Relaxed surfaces of Se3BeLi4 (I41/a)

Miller indices refer to the conventional cell with roughly a = 7.2 Å, c = 10.2 Å. A slab's termination, or an adsorbate's site, needn't be the most stable one. Unless it was free, the lattice is the bulk crystal's, which may come from another functional.

A (101) slab (4 Be, 16 Li and 12 Se atoms), relaxed in r2SCAN with the first 13 atoms held:
32
Lattice="7.247 0 0 3.6235 6.4618 0 0 0 25.1028" pbc="T T F"
Be 7.247 0.366 10.572
Se 1.812 1.474 11.322
Se 5.435 1.474 11.322
Li 8.365 3.9 11.344
Se 3.623 4.705 11.322
Li 6.129 5.509 11.301
Be 3.623 2.581 12.072
Li 9.528 5.989 13.03
Li 6.129 2.394 13.568
Se 7.247 4.796 13.573
Li 2.281 0.61 13.764
Se 3.623 2.673 14.323
Li 4.966 4.735 14.881
Li 6.134 2.498 7.444
Se 3.657 2.308 7.718
Li 6.047 6.453 7.761
Li 2.627 4.562 8.2
Se 7.226 0.376 8.308
Li 1.468 2.277 8.977
Se 7.279 4.518 8.992
Li 4.733 0.482 9.126
Li 4.977 3.368 9.664
Li 8.427 2.95 14.877
Se 7.282 0.581 14.954
Li 8.927 5.703 15.747
Be 3.479 2.67 16.659
Li 6.24 2.01 16.97
Li 1.47 0.395 17.119
Se 8.628 3.286 17.363
Se 5.007 4.239 17.443
Be 7.083 4.835 17.371
Se 3.993 0.527 17.482

A (103) slab (16 Be, 64 Li and 48 Se atoms), relaxed in r2SCAN with the first 46 atoms held:
128
Lattice="12.646 0 0 -4.153 13.8862 0 0 0 26.8609" pbc="T T F"
Li 9.134 5.112 11.311
Li 7.057 12.055 11.311
Se 11.037 3.301 11.43
Se 8.961 10.244 11.43
Se 1.553 0.464 11.83
Se 7.876 0.464 11.83
Se 6.838 3.936 11.83
Se -0.524 7.408 11.83
Se 5.799 7.408 11.83
Se 4.761 10.879 11.83
Se 2.638 4.571 12.23
Se 0.561 11.514 12.23
Li 4.541 2.76 12.35
Li 2.465 9.703 12.35
Li 0.708 2.827 12.624
Li -1.368 9.77 12.624
Be 6.884 5.841 13.03
Be 4.808 12.784 13.03
Li 9.686 1.73 13.051
Li 7.61 8.673 13.051
Li 1.313 6.555 13.337
Li -0.764 13.498 13.337
Se 9.008 6.476 13.43
Se 6.931 13.419 13.43
Li 4.056 6.397 13.524
Li 1.98 13.34 13.524
Be 0.561 0.168 13.83
Li 10.405 4.279 13.81
Be -1.515 7.111 13.83
Li 8.329 11.222 13.81
Li 6.737 3.182 14.237
Li 4.661 10.125 14.237
Li 2.904 3.249 14.511
Li 0.828 10.192 14.511
Se 4.808 1.438 14.631
Se 2.731 8.381 14.631
Se 0.608 2.073 15.031
Se -0.43 5.544 15.031
Se 5.893 5.544 15.031
Se -1.468 9.016 15.031
Se -2.507 12.488 15.031
Se 3.816 12.488 15.031
Se 9.054 2.708 15.431
Se 6.978 9.651 15.431
Li 10.958 0.897 15.55
Li 8.881 7.84 15.55
Se 9.152 10.542 6.832
Li 9.794 8.215 7.469
Li -3.617 13.042 7.638
Li 8.611 0.083 8.029
Li 6.311 6.998 7.985
Li 5.575 2.954 8.052
Li 3.337 9.733 8.132
Be -1.892 10.744 8.114
Se 1.557 1.815 8.309
Be 0.698 3.614 8.31
Se 4.603 5.19 8.317
Se -0.037 5.443 8.27
Li 2.37 6.298 8.275
Se 2.798 12.094 8.358
Li 1.028 13.682 8.373
Se -0.572 9.069 8.537
Se 8.009 2.508 8.631
Se 5.758 9.321 8.653
Li 10.161 4.379 8.829
Li 7.735 10.873 8.807
Se -1.193 12.681 8.75
Se 8.732 6.519 9.033
Se 6.821 13.338 9.068
Li 5.037 11.622 9.332
Li 6.912 4.823 9.489
Li 0.67 11.137 9.454
Li 3.249 3.539 9.725
Be 2.713 0.684 9.918
Se 4.762 1.571 10.048
Se 2.633 8.228 10.06
Li -0.234 1.223 10.188
Li 9.676 1.39 10.232
Li 7.497 8.339 10.23
Li -2.388 8.174 10.297
Be 0.512 8.432 10.27
Be 6.968 2.084 10.538
Li 4.103 6.019 10.65
Be 4.786 8.973 10.569
Li 0.115 5.113 10.843
Li 2.746 12.311 10.86
Li -1.945 12.025 11.064
Li 5.237 7.87 15.797
Li 7.331 0.896 16.018
Li 0.547 7.584 16.001
Li -0.811 13.876 16.211
Be 0.478 3.925 16.323
Be -1.494 10.922 16.292
Li 10.416 4.619 16.628
Be 2.781 11.463 16.591
Li 8.441 11.556 16.631
Li 5.681 11.721 16.564
Li 7.68 4.786 16.673
Se 2.683 4.438 16.813
Se 0.66 11.667 16.801
Be 4.733 5.325 16.942
Li 4.197 2.47 17.136
Li 0.533 1.185 17.371
Li 2.622 8.758 17.407
Li -1.745 8.273 17.529
Se 9.118 6.557 17.793
Se 7.206 13.376 17.828
Li 9.931 1.63 18.032
Se 4.485 7.214 18.111
Li 8.203 9.022 18.054
Se -0.563 3.501 18.229
Se -2.465 10.574 18.207
Se 3.864 10.826 18.324
Se 2.843 0.819 18.544
Li 2.264 6.213 18.488
Se 0.494 7.802 18.503
Se 7.483 0.566 18.591
Be 6.748 2.394 18.551
Se 5.888 4.194 18.552
Li 0.923 13.597 18.586
Be 5.185 9.151 18.747
Li -0.044 10.162 18.729
Li 1.87 3.054 18.809
Li -1.166 5.926 18.832
Li -3.018 12.897 18.876
Li 6.909 6.853 19.223
Li 6.144 11.68 19.391
Se 6.787 9.353 20.029
